Relaxed surfaces of SrIrO3 (C2/c)

Miller indices refer to the conventional cell with roughly a = 5.6 Å, b = 9.6 Å, c = 14.3 Å, beta = 92.9°. A slab's termination, or an adsorbate's site, needn't be the most stable one. Unless it was free, the lattice is the bulk crystal's, which may come from another functional.

A (021) slab with N added as an adsorbate (Ir24NO72Sr24), relaxed in RPBE with the first 77 atoms held:
121
Lattice="5.6821 0 0 -1.8292 30.4249 0 0 0 24.6907" pbc="T T F"
O 1.78 14.094 6.946
O 3.703 29.389 6.948
Sr -0.637 14.347 7.015
Sr 1.27 29.615 7.025
Ir -1.295 23.585 7.153
O 0.463 24.157 7.162
O 2.946 24.776 7.173
O 4.148 21.723 7.268
O 2.153 6.596 7.528
Sr 1.54 21.325 7.514
Sr 5.13 6.65 7.673
O 4.017 8.906 7.711
Sr 2.205 11.725 7.724
O 4.968 11.842 7.665
O 1.209 27.111 7.66
O 1.37 3.872 7.804
O 1.163 9.484 7.846
O 3.304 19.082 7.766
Sr 4.024 27.102 7.766
O 3.907 4.289 7.91
O 3.554 16.102 7.931
O 0.652 16.547 7.948
O 0.165 19.396 7.88
O 1.662 0.936 7.978
O 4.439 1.406 7.993
Ir -0.952 17.654 8.033
Ir 2.828 2.521 8.059
Ir 1.48 25.2 8.596
Ir -0.459 9.965 8.657
Ir 1.93 15.152 8.672
Ir -1.82 30.409 8.695
Ir 2.391 5.253 8.793
Ir 4.364 20.397 8.838
O 2.984 13.576 9.317
O -0.765 28.816 9.326
O 0.221 14.333 9.47
O 2.147 29.545 9.47
Ir 4.79 12.611 9.606
Ir 1.034 27.824 9.606
O 0.601 5.77 9.709
O 3.72 10.853 9.732
O 2.528 20.982 9.709
O -0.035 26.065 9.732
O 2.612 3.437 9.846
O 4.539 18.65 9.846
O 0.59 11.264 9.872
O 2.517 26.476 9.872
Sr 5.453 3.395 9.971
O 3.519 6.544 10.006
Sr 2.348 8.718 10.036
Sr 1.698 18.607 9.971
O -0.236 21.756 10.006
Sr -1.408 23.93 10.036
O -0.137 8.603 10.203
O 1.79 23.815 10.203
O 0.321 0.871 10.571
O 2.247 16.084 10.571
Sr 2.805 0.86 10.774
Sr -0.95 16.073 10.774
Ir 5.225 6.815 11.095
Ir 1.469 22.027 11.095
Sr 1.962 12.769 11.417
Sr 3.889 27.981 11.417
O 4.447 12.758 11.619
O 0.691 27.97 11.619
O 4.904 5.026 11.987
O 1.149 20.239 11.987
Sr 2.42 4.911 12.154
O 1.248 7.085 12.184
Sr 4.996 10.234 12.22
Sr 4.346 20.124 12.154
O 3.175 22.298 12.184
Sr 1.241 25.447 12.22
O 4.177 2.365 12.318
O 2.155 10.192 12.344
O 0.422 17.578 12.318
O 4.082 25.404 12.344
O 3.018 17.983 12.389
O 1.056 2.822 12.472
O 4.164 7.887 12.476
O 0.438 23.08 12.504
Ir -0.005 1.056 12.575
Ir 1.93 16.26 12.567
O 0.826 14.53 12.785
O 2.747 29.729 12.795
O 1.789 0.053 12.877
O 3.724 15.277 12.872
Ir 2.328 8.422 13.347
Ir -1.373 23.594 13.401
Ir 5.22 3.691 13.533
Ir 4.768 13.694 13.522
Ir 1.508 18.867 13.505
Ir 0.997 28.87 13.507
Ir 3.857 26.329 14.129
Ir 1.957 11.166 14.152
O 0.359 12.288 14.23
O 2.243 27.436 14.196
O -0.661 27.916 14.209
O 0.851 9.417 14.292
O 3.14 12.726 14.25
O 2.79 24.557 14.279
O 3.379 4.138 14.373
O 3.368 9.746 14.423
O -0.086 19.376 14.365
O 2.732 19.925 14.439
O -0.365 24.982 14.389
Sr 2.624 1.795 14.456
O 5.48 1.803 14.519
O 1.779 17.011 14.511
Sr 4.515 17.138 14.46
Sr 1.571 22.149 14.519
O 0.523 5.099 14.591
O 2.705 6.971 14.743
Sr 5.156 7.396 14.687
O -1.138 22.251 14.665
Sr 1.673 14.493 15.173
O -0.76 14.751 15.24
Sr 3.594 29.678 15.171
O 1.156 29.874 15.249
Ir 2.235 5.214 15.655
N 2.226 4.941 17.29

A (130) slab with CO added as an adsorbate (CIr24O73Sr24, net moment 17.7 μB), relaxed in r2SCAN with the first 64 atoms held:
122
Lattice="9.682 0 0 -0.7332 14.2001 0 0 0 26.7338" pbc="T T F"
O 5.245 8.888 6.849
O 1.859 10.915 6.761
O 0.106 13.382 6.757
O 8.808 1.426 6.864
O 6.882 3.699 6.944
O 0.318 8.218 6.927
O 6.135 6.482 7.569
Sr 7.63 8.816 7.741
Sr 4.049 10.742 7.915
O -0.436 10.8 7.898
Ir 0.936 12.235 7.944
Sr 7.489 13.411 7.925
Sr 4.706 3.9 8.01
O 9.185 4.051 8.048
Ir 7.535 5.262 8.046
Sr 1.088 6.139 8.018
Ir 4.568 7.588 8.01
Ir 1.128 9.534 7.992
Sr 1.42 1.298 8.068
Ir 7.935 2.49 8.08
O 2.458 13.479 8.34
O 6.489 1.133 8.438
O 2.839 8.513 8.358
Ir 4.847 0.185 8.497
O 5.187 12.748 8.557
O 3.784 1.807 8.699
O 3.533 5.929 8.759
O 8.348 6.797 9.052
O 2.158 3.68 9.286
O 6.654 10.601 9.292
O 1.773 10.979 9.307
O 7.156 3.833 9.412
O -0.274 13.059 9.415
O 9.138 1.628 9.533
O 0.474 8.737 9.727
O 5.002 7.799 9.907
O 1.03 5.953 10.41
Ir 5.754 12.07 10.427
O 4.511 3.927 10.524
Ir 2.881 5.106 10.529
O 4.406 10.549 10.492
Ir 3.123 2.448 10.559
Sr 6.127 5.795 10.724
Ir 5.972 9.324 10.743
Sr 9.023 10.819 10.68
O 7.025 13.647 10.712
O 1.831 0.908 10.779
Sr -0.187 3.718 10.799
Ir 9.26 7.308 10.762
Ir 9.626 0.167 10.857
Sr 2.682 8.703 10.872
Sr 2.284 12.872 10.916
Sr 6.5 1.571 10.993
O 7.808 8.575 11.13
O 8.384 5.815 11.716
O 3.411 6.508 11.849
O 6.578 10.914 11.877
O 4.549 12.96 11.905
O 2.303 3.722 11.994
O 4.267 1.572 12.084
O 1.692 10.722 12.24
O -0.272 12.872 12.15
O 9.128 1.484 12.329
O 7.099 3.53 12.357
O 0.604 7.927 12.371
O 5.273 8.643 12.518
O 5.878 5.884 13.114
Sr 1.717 1.559 13.333
Sr 7.181 12.88 13.256
Ir 4.79 0.08 13.388
Sr 1.317 5.766 13.37
Sr 4.187 10.748 13.432
O 2.138 13.528 13.412
O 6.674 0.818 13.492
Sr 4.648 3.633 13.534
Ir 7.716 5.128 13.492
Ir 4.412 7.143 13.48
Sr 7.514 8.64 13.515
Ir 0.82 11.964 13.635
O 9.301 3.924 13.74
Ir 1.113 9.313 13.701
O -0.538 10.463 13.705
Ir 7.974 2.398 13.779
O 2.97 8.498 13.841
O 8.695 6.66 14.315
O 3.532 5.683 14.51
O 4.518 12.872 14.71
O 4.284 1.363 14.827
O 7.038 3.828 14.95
O 1.807 10.749 14.936
O 6.453 10.742 14.852
O 2.243 3.375 15.024
O 5.322 7.715 15.186
O 0.523 8.484 15.471
O 0.057 12.567 15.469
O 8.653 1.788 15.625
Ir 9.585 0.083 15.721
O 7.168 13.464 15.821
O 1.152 5.884 15.891
O 1.608 0.848 15.957
Sr 2.404 12.962 15.952
Ir 5.761 12.076 16.142
Sr 6.315 1.419 16.171
Ir 9.113 6.876 16.216
Sr 2.963 8.375 16.244
Ir 6.138 9.276 16.19
O 4.493 10.499 16.242
Ir 3.1 2.158 16.326
O 4.46 3.632 16.349
Ir 2.887 4.893 16.265
Sr 8.984 10.477 16.293
Sr -0.001 3.745 16.436
Sr 6.055 5.673 16.452
O 7.569 8.054 16.62
O 3.686 6.232 17.286
O 6.791 10.83 17.295
O 8.403 5.606 17.392
O 2.211 3.51 17.52
O 5.087 13.601 17.526
O 4.389 1.074 17.741
C 3.881 13.983 17.917
O 3.012 13.188 18.307

A (021) slab with C added as an adsorbate (CIr24O72Sr24), relaxed in RPBE with the first 77 atoms held:
121
Lattice="5.6821 0 0 -1.8292 30.4249 0 0 0 24.6907" pbc="T T F"
O 1.78 14.094 6.946
O 3.703 29.389 6.948
Sr -0.637 14.347 7.015
Sr 1.27 29.615 7.025
Ir -1.295 23.585 7.153
O 0.463 24.157 7.162
O 2.946 24.776 7.173
O 4.148 21.723 7.268
O 2.153 6.596 7.528
Sr 1.54 21.325 7.514
Sr 5.13 6.65 7.673
O 4.017 8.906 7.711
Sr 2.205 11.725 7.724
O 4.968 11.842 7.665
O 1.209 27.111 7.66
O 1.37 3.872 7.804
O 1.163 9.484 7.846
O 3.304 19.082 7.766
Sr 4.024 27.102 7.766
O 3.907 4.289 7.91
O 3.554 16.102 7.931
O 0.652 16.547 7.948
O 0.165 19.396 7.88
O 1.662 0.936 7.978
O 4.439 1.406 7.993
Ir -0.952 17.654 8.033
Ir 2.828 2.521 8.059
Ir 1.48 25.2 8.596
Ir -0.459 9.965 8.657
Ir 1.93 15.152 8.672
Ir -1.82 30.409 8.695
Ir 2.391 5.253 8.793
Ir 4.364 20.397 8.838
O 2.984 13.576 9.317
O -0.765 28.816 9.326
O 0.221 14.333 9.47
O 2.147 29.545 9.47
Ir 4.79 12.611 9.606
Ir 1.034 27.824 9.606
O 0.601 5.77 9.709
O 3.72 10.853 9.732
O 2.528 20.982 9.709
O -0.035 26.065 9.732
O 2.612 3.437 9.846
O 4.539 18.65 9.846
O 0.59 11.264 9.872
O 2.517 26.476 9.872
Sr 5.453 3.395 9.971
O 3.519 6.544 10.006
Sr 2.348 8.718 10.036
Sr 1.698 18.607 9.971
O -0.236 21.756 10.006
Sr -1.408 23.93 10.036
O -0.137 8.603 10.203
O 1.79 23.815 10.203
O 0.321 0.871 10.571
O 2.247 16.084 10.571
Sr 2.805 0.86 10.774
Sr -0.95 16.073 10.774
Ir 5.225 6.815 11.095
Ir 1.469 22.027 11.095
Sr 1.962 12.769 11.417
Sr 3.889 27.981 11.417
O 4.447 12.758 11.619
O 0.691 27.97 11.619
O 4.904 5.026 11.987
O 1.149 20.239 11.987
Sr 2.42 4.911 12.154
O 1.248 7.085 12.184
Sr 4.996 10.234 12.22
Sr 4.346 20.124 12.154
O 3.175 22.298 12.184
Sr 1.241 25.447 12.22
O 4.177 2.365 12.318
O 2.155 10.192 12.344
O 0.422 17.578 12.318
O 4.082 25.404 12.344
O 3.015 17.983 12.408
O 1.047 2.828 12.497
O 4.154 7.818 12.549
O 0.441 23.083 12.501
Ir -0.004 1.045 12.576
Ir 1.931 16.258 12.564
O 0.836 14.55 12.785
O 2.75 29.717 12.799
O 1.794 0.042 12.866
O 3.729 15.305 12.893
Ir 2.316 8.471 13.383
Ir 4.791 13.661 13.433
Ir -1.37 23.591 13.399
Ir 1.5 18.865 13.515
Ir 0.999 28.858 13.503
Ir 5.189 3.658 13.6
O 0.27 12.019 13.776
O 2.985 12.753 13.873
Ir 3.86 26.322 14.131
O 2.245 27.428 14.203
O -0.655 27.906 14.209
O 2.793 24.55 14.282
Sr 2.676 1.734 14.438
O -0.116 19.341 14.358
O -0.359 24.976 14.387
O 5.48 1.737 14.528
O 0.858 9.386 14.451
O 1.768 16.993 14.508
Sr 4.567 17.081 14.456
O 2.695 19.943 14.458
Sr 1.563 22.178 14.531
O 3.406 9.685 14.555
Ir 1.943 11.117 14.599
O -1.123 22.248 14.665
Sr 5.068 7.556 14.795
O 3.7 4.064 15.001
O 0.496 4.706 15.04
O 2.499 7.109 14.964
Ir 2.26 5.254 15.053
Sr 1.757 14.364 15.153
O -0.724 14.56 15.185
Sr 3.597 29.652 15.179
O 1.149 29.865 15.253
C 1.859 11.557 16.244

A (021) slab with C added as an adsorbate (CIr24O72Sr24), relaxed in RPBE with the first 77 atoms held:
121
Lattice="5.6821 0 0 -1.8292 30.4249 0 0 0 24.6907" pbc="T T F"
O 1.78 14.094 6.946
O 3.703 29.389 6.948
Sr -0.637 14.347 7.015
Sr 1.27 29.615 7.025
Ir -1.295 23.585 7.153
O 0.463 24.157 7.162
O 2.946 24.776 7.173
O 4.148 21.723 7.268
O 2.153 6.596 7.528
Sr 1.54 21.325 7.514
Sr 5.13 6.65 7.673
O 4.017 8.906 7.711
Sr 2.205 11.725 7.724
O 4.968 11.842 7.665
O 1.209 27.111 7.66
O 1.37 3.872 7.804
O 1.163 9.484 7.846
O 3.304 19.082 7.766
Sr 4.024 27.102 7.766
O 3.907 4.289 7.91
O 3.554 16.102 7.931
O 0.652 16.547 7.948
O 0.165 19.396 7.88
O 1.662 0.936 7.978
O 4.439 1.406 7.993
Ir -0.952 17.654 8.033
Ir 2.828 2.521 8.059
Ir 1.48 25.2 8.596
Ir -0.459 9.965 8.657
Ir 1.93 15.152 8.672
Ir -1.82 30.409 8.695
Ir 2.391 5.253 8.793
Ir 4.364 20.397 8.838
O 2.984 13.576 9.317
O -0.765 28.816 9.326
O 0.221 14.333 9.47
O 2.147 29.545 9.47
Ir 4.79 12.611 9.606
Ir 1.034 27.824 9.606
O 0.601 5.77 9.709
O 3.72 10.853 9.732
O 2.528 20.982 9.709
O -0.035 26.065 9.732
O 2.612 3.437 9.846
O 4.539 18.65 9.846
O 0.59 11.264 9.872
O 2.517 26.476 9.872
Sr 5.453 3.395 9.971
O 3.519 6.544 10.006
Sr 2.348 8.718 10.036
Sr 1.698 18.607 9.971
O -0.236 21.756 10.006
Sr -1.408 23.93 10.036
O -0.137 8.603 10.203
O 1.79 23.815 10.203
O 0.321 0.871 10.571
O 2.247 16.084 10.571
Sr 2.805 0.86 10.774
Sr -0.95 16.073 10.774
Ir 5.225 6.815 11.095
Ir 1.469 22.027 11.095
Sr 1.962 12.769 11.417
Sr 3.889 27.981 11.417
O 4.447 12.758 11.619
O 0.691 27.97 11.619
O 4.904 5.026 11.987
O 1.149 20.239 11.987
Sr 2.42 4.911 12.154
O 1.248 7.085 12.184
Sr 4.996 10.234 12.22
Sr 4.346 20.124 12.154
O 3.175 22.298 12.184
Sr 1.241 25.447 12.22
O 4.177 2.365 12.318
O 2.155 10.192 12.344
O 0.422 17.578 12.318
O 4.082 25.404 12.344
O 3.034 18.011 12.343
O 1.048 2.827 12.498
O 0.434 23.078 12.504
Ir -0.005 1.045 12.575
O 4.16 7.827 12.557
Ir 1.973 16.283 12.573
O 2.748 29.717 12.798
O 1.793 0.042 12.866
O 1.008 14.499 12.91
O 3.807 15.361 12.904
Ir 2.295 8.453 13.372
Ir -1.38 23.589 13.403
Ir -0.775 13.769 13.521
Ir 1.538 18.885 13.479
Ir 0.998 28.86 13.505
Ir 5.19 3.654 13.604
O 0.218 12.105 13.993
Ir 3.855 26.323 14.13
O 2.244 27.431 14.206
O -0.657 27.906 14.209
O 2.787 24.555 14.277
Sr 2.675 1.737 14.436
O 0.799 9.406 14.408
Ir 1.887 11.086 14.442
Sr 4.53 17.241 14.44
O -0.022 19.444 14.385
O 2.79 19.927 14.418
O -0.371 24.975 14.39
O 5.479 1.735 14.527
O 3.345 9.664 14.537
O 3.213 12.76 14.526
O 1.842 17.07 14.526
Sr 1.545 22.095 14.514
O -1.144 22.252 14.667
Sr 5.05 7.541 14.789
O 3.704 4.066 15.015
O 2.481 7.107 14.959
O 0.503 4.681 15.053
Ir 2.257 5.25 15.051
O -0.669 14.826 15.241
Sr 3.596 29.653 15.176
O 1.148 29.868 15.254
Sr 1.674 14.77 15.356
C 2.76 12.293 15.663

A (021) slab with C added as an adsorbate (CIr24O72Sr24), relaxed in RPBE with the first 77 atoms held:
121
Lattice="5.6821 0 0 -1.8292 30.4249 0 0 0 24.6907" pbc="T T F"
O 1.78 14.094 6.946
O 3.703 29.389 6.948
Sr -0.637 14.347 7.015
Sr 1.27 29.615 7.025
Ir -1.295 23.585 7.153
O 0.463 24.157 7.162
O 2.946 24.776 7.173
O 4.148 21.723 7.268
O 2.153 6.596 7.528
Sr 1.54 21.325 7.514
Sr 5.13 6.65 7.673
O 4.017 8.906 7.711
Sr 2.205 11.725 7.724
O 4.968 11.842 7.665
O 1.209 27.111 7.66
O 1.37 3.872 7.804
O 1.163 9.484 7.846
O 3.304 19.082 7.766
Sr 4.024 27.102 7.766
O 3.907 4.289 7.91
O 3.554 16.102 7.931
O 0.652 16.547 7.948
O 0.165 19.396 7.88
O 1.662 0.936 7.978
O 4.439 1.406 7.993
Ir -0.952 17.654 8.033
Ir 2.828 2.521 8.059
Ir 1.48 25.2 8.596
Ir -0.459 9.965 8.657
Ir 1.93 15.152 8.672
Ir -1.82 30.409 8.695
Ir 2.391 5.253 8.793
Ir 4.364 20.397 8.838
O 2.984 13.576 9.317
O -0.765 28.816 9.326
O 0.221 14.333 9.47
O 2.147 29.545 9.47
Ir 4.79 12.611 9.606
Ir 1.034 27.824 9.606
O 0.601 5.77 9.709
O 3.72 10.853 9.732
O 2.528 20.982 9.709
O -0.035 26.065 9.732
O 2.612 3.437 9.846
O 4.539 18.65 9.846
O 0.59 11.264 9.872
O 2.517 26.476 9.872
Sr 5.453 3.395 9.971
O 3.519 6.544 10.006
Sr 2.348 8.718 10.036
Sr 1.698 18.607 9.971
O -0.236 21.756 10.006
Sr -1.408 23.93 10.036
O -0.137 8.603 10.203
O 1.79 23.815 10.203
O 0.321 0.871 10.571
O 2.247 16.084 10.571
Sr 2.805 0.86 10.774
Sr -0.95 16.073 10.774
Ir 5.225 6.815 11.095
Ir 1.469 22.027 11.095
Sr 1.962 12.769 11.417
Sr 3.889 27.981 11.417
O 4.447 12.758 11.619
O 0.691 27.97 11.619
O 4.904 5.026 11.987
O 1.149 20.239 11.987
Sr 2.42 4.911 12.154
O 1.248 7.085 12.184
Sr 4.996 10.234 12.22
Sr 4.346 20.124 12.154
O 3.175 22.298 12.184
Sr 1.241 25.447 12.22
O 4.177 2.365 12.318
O 2.155 10.192 12.344
O 0.422 17.578 12.318
O 4.082 25.404 12.344
O 1.05 2.833 12.49
O 2.96 18.03 12.502
Ir 0.002 1.05 12.576
O 4.18 7.824 12.553
Ir 1.933 16.245 12.593
O 0.382 22.959 12.584
O 0.843 14.507 12.794
O 2.765 29.72 12.802
O 1.804 0.045 12.868
O 3.756 15.283 12.881
Ir 4.196 23.659 13.259
Ir 2.325 8.441 13.359
Ir 4.79 13.674 13.529
Ir 1.506 18.913 13.525
Ir 1.02 28.877 13.528
Ir 5.199 3.663 13.602
Ir 1.974 11.188 14.163
O 2.717 24.648 14.249
Ir 3.871 26.394 14.181
O 0.847 9.459 14.313
O 0.368 12.277 14.261
O 3.162 12.73 14.255
O 2.274 27.49 14.278
O -0.605 27.926 14.284
Sr 2.679 1.76 14.429
O 3.395 9.749 14.43
Sr 4.626 16.995 14.436
O -0.42 24.906 14.433
O 5.496 1.751 14.528
O 1.749 17.006 14.552
O -0.963 19.608 14.716
O 2.584 20.409 14.733
Sr 5.12 7.58 14.756
Sr 1.24 22.841 14.808
O 2.519 7.129 14.943
C 3.89 20.601 14.885
O 3.725 4.079 15.024
O 0.526 4.697 15.043
Ir 2.283 5.268 15.05
O 4.309 21.809 15.109
Sr 1.705 14.498 15.183
Sr 3.617 29.697 15.188
O -0.739 14.713 15.277
O 1.168 29.913 15.269

A (021) slab with O added as an adsorbate (Ir24O73Sr24), relaxed in RPBE with the first 77 atoms held:
121
Lattice="5.6821 0 0 -1.8292 30.4249 0 0 0 24.6907" pbc="T T F"
O 1.78 14.094 6.946
O 3.703 29.389 6.948
Sr -0.637 14.347 7.015
Sr 1.27 29.615 7.025
Ir -1.295 23.585 7.153
O 0.463 24.157 7.162
O 2.946 24.776 7.173
O 4.148 21.723 7.268
O 2.153 6.596 7.528
Sr 1.54 21.325 7.514
Sr 5.13 6.65 7.673
O 4.017 8.906 7.711
Sr 2.205 11.725 7.724
O 4.968 11.842 7.665
O 1.209 27.111 7.66
O 1.37 3.872 7.804
O 1.163 9.484 7.846
O 3.304 19.082 7.766
Sr 4.024 27.102 7.766
O 3.907 4.289 7.91
O 3.554 16.102 7.931
O 0.652 16.547 7.948
O 0.165 19.396 7.88
O 1.662 0.936 7.978
O 4.439 1.406 7.993
Ir -0.952 17.654 8.033
Ir 2.828 2.521 8.059
Ir 1.48 25.2 8.596
Ir -0.459 9.965 8.657
Ir 1.93 15.152 8.672
Ir -1.82 30.409 8.695
Ir 2.391 5.253 8.793
Ir 4.364 20.397 8.838
O 2.984 13.576 9.317
O -0.765 28.816 9.326
O 0.221 14.333 9.47
O 2.147 29.545 9.47
Ir 4.79 12.611 9.606
Ir 1.034 27.824 9.606
O 0.601 5.77 9.709
O 3.72 10.853 9.732
O 2.528 20.982 9.709
O -0.035 26.065 9.732
O 2.612 3.437 9.846
O 4.539 18.65 9.846
O 0.59 11.264 9.872
O 2.517 26.476 9.872
Sr 5.453 3.395 9.971
O 3.519 6.544 10.006
Sr 2.348 8.718 10.036
Sr 1.698 18.607 9.971
O -0.236 21.756 10.006
Sr -1.408 23.93 10.036
O -0.137 8.603 10.203
O 1.79 23.815 10.203
O 0.321 0.871 10.571
O 2.247 16.084 10.571
Sr 2.805 0.86 10.774
Sr -0.95 16.073 10.774
Ir 5.225 6.815 11.095
Ir 1.469 22.027 11.095
Sr 1.962 12.769 11.417
Sr 3.889 27.981 11.417
O 4.447 12.758 11.619
O 0.691 27.97 11.619
O 4.904 5.026 11.987
O 1.149 20.239 11.987
Sr 2.42 4.911 12.154
O 1.248 7.085 12.184
Sr 4.996 10.234 12.22
Sr 4.346 20.124 12.154
O 3.175 22.298 12.184
Sr 1.241 25.447 12.22
O 4.177 2.365 12.318
O 2.155 10.192 12.344
O 0.422 17.578 12.318
O 4.082 25.404 12.344
O 1.08 2.761 12.412
O 3.031 17.992 12.377
O 0.436 23.079 12.502
Ir -0.005 1.009 12.558
O 4.114 7.821 12.591
Ir 1.934 16.276 12.563
O 1.789 0.011 12.842
O 0.813 14.561 12.763
O 2.746 29.693 12.817
O 3.718 15.3 12.863
Ir 2.165 8.464 13.416
Ir -1.375 23.584 13.4
Ir 5.286 3.608 13.536
Ir 4.768 13.74 13.528
Ir 1.518 18.868 13.496
Ir 0.987 28.839 13.51
Ir 3.848 26.31 14.135
Ir 1.934 11.257 14.158
O 2.227 27.407 14.214
O -0.673 27.895 14.212
O 0.738 9.62 14.283
O 0.369 12.388 14.26
O 3.156 12.78 14.261
O 2.785 24.54 14.278
O -0.061 19.404 14.375
O 2.75 19.923 14.432
O -0.369 24.969 14.391
Sr 2.583 1.71 14.459
O 5.542 1.715 14.508
O 0.976 4.66 14.457
O 3.26 9.763 14.501
O 1.794 17.029 14.511
Sr 4.505 17.183 14.463
Sr 1.556 22.126 14.516
O 3.617 3.883 14.651
O -1.138 22.243 14.663
O 1.735 7.204 14.963
Sr 4.942 7.856 14.988
Ir 2.534 5.463 15.219
Sr 1.669 14.548 15.18
O -0.764 14.816 15.244
Sr 3.569 29.628 15.184
O 1.128 29.839 15.261
O 3.857 6.051 16.26

A (021) slab with O added as an adsorbate (Ir24O73Sr24), relaxed in RPBE with the first 77 atoms held:
121
Lattice="5.6821 0 0 -1.8292 30.4249 0 0 0 24.6907" pbc="T T F"
O 1.78 14.094 6.946
O 3.703 29.389 6.948
Sr -0.637 14.347 7.015
Sr 1.27 29.615 7.025
Ir -1.295 23.585 7.153
O 0.463 24.157 7.162
O 2.946 24.776 7.173
O 4.148 21.723 7.268
O 2.153 6.596 7.528
Sr 1.54 21.325 7.514
Sr 5.13 6.65 7.673
O 4.017 8.906 7.711
Sr 2.205 11.725 7.724
O 4.968 11.842 7.665
O 1.209 27.111 7.66
O 1.37 3.872 7.804
O 1.163 9.484 7.846
O 3.304 19.082 7.766
Sr 4.024 27.102 7.766
O 3.907 4.289 7.91
O 3.554 16.102 7.931
O 0.652 16.547 7.948
O 0.165 19.396 7.88
O 1.662 0.936 7.978
O 4.439 1.406 7.993
Ir -0.952 17.654 8.033
Ir 2.828 2.521 8.059
Ir 1.48 25.2 8.596
Ir -0.459 9.965 8.657
Ir 1.93 15.152 8.672
Ir -1.82 30.409 8.695
Ir 2.391 5.253 8.793
Ir 4.364 20.397 8.838
O 2.984 13.576 9.317
O -0.765 28.816 9.326
O 0.221 14.333 9.47
O 2.147 29.545 9.47
Ir 4.79 12.611 9.606
Ir 1.034 27.824 9.606
O 0.601 5.77 9.709
O 3.72 10.853 9.732
O 2.528 20.982 9.709
O -0.035 26.065 9.732
O 2.612 3.437 9.846
O 4.539 18.65 9.846
O 0.59 11.264 9.872
O 2.517 26.476 9.872
Sr 5.453 3.395 9.971
O 3.519 6.544 10.006
Sr 2.348 8.718 10.036
Sr 1.698 18.607 9.971
O -0.236 21.756 10.006
Sr -1.408 23.93 10.036
O -0.137 8.603 10.203
O 1.79 23.815 10.203
O 0.321 0.871 10.571
O 2.247 16.084 10.571
Sr 2.805 0.86 10.774
Sr -0.95 16.073 10.774
Ir 5.225 6.815 11.095
Ir 1.469 22.027 11.095
Sr 1.962 12.769 11.417
Sr 3.889 27.981 11.417
O 4.447 12.758 11.619
O 0.691 27.97 11.619
O 4.904 5.026 11.987
O 1.149 20.239 11.987
Sr 2.42 4.911 12.154
O 1.248 7.085 12.184
Sr 4.996 10.234 12.22
Sr 4.346 20.124 12.154
O 3.175 22.298 12.184
Sr 1.241 25.447 12.22
O 4.177 2.365 12.318
O 2.155 10.192 12.344
O 0.422 17.578 12.318
O 4.082 25.404 12.344
O 4.176 7.922 12.435
O 3.02 17.98 12.39
O 1.032 2.828 12.504
O 0.439 23.079 12.503
Ir -0.012 1.046 12.585
Ir 1.931 16.258 12.567
O 0.828 14.526 12.783
O 2.746 29.716 12.803
O 1.79 0.038 12.868
O 3.724 15.27 12.877
Ir 2.324 8.39 13.314
Ir -1.373 23.589 13.399
Ir 4.778 13.683 13.522
Ir 1.51 18.864 13.505
Ir 0.997 28.855 13.508
Ir 5.197 3.709 13.55
Ir 3.857 26.321 14.132
Ir 1.976 11.142 14.156
O 0.376 12.274 14.236
O 2.242 27.423 14.203
O -0.661 27.905 14.211
O 0.863 9.406 14.303
O 3.154 12.706 14.252
O 2.79 24.55 14.279
O 2.84 6.642 14.356
O 3.374 9.68 14.424
O -0.083 19.373 14.366
O 2.734 19.921 14.44
O -0.364 24.975 14.388
Sr 2.629 1.736 14.454
O 5.47 1.78 14.527
O 3.41 4.055 14.531
O 1.78 17.008 14.51
Sr 4.523 17.129 14.459
Sr 1.569 22.144 14.518
O 0.505 5.161 14.551
Sr 5.131 7.481 14.663
O -1.139 22.246 14.662
Sr 1.684 14.478 15.166
O -0.749 14.739 15.24
Sr 3.589 29.661 15.178
O 1.147 29.848 15.259
Ir 2.152 5.208 15.575
O 2.059 5.042 17.294
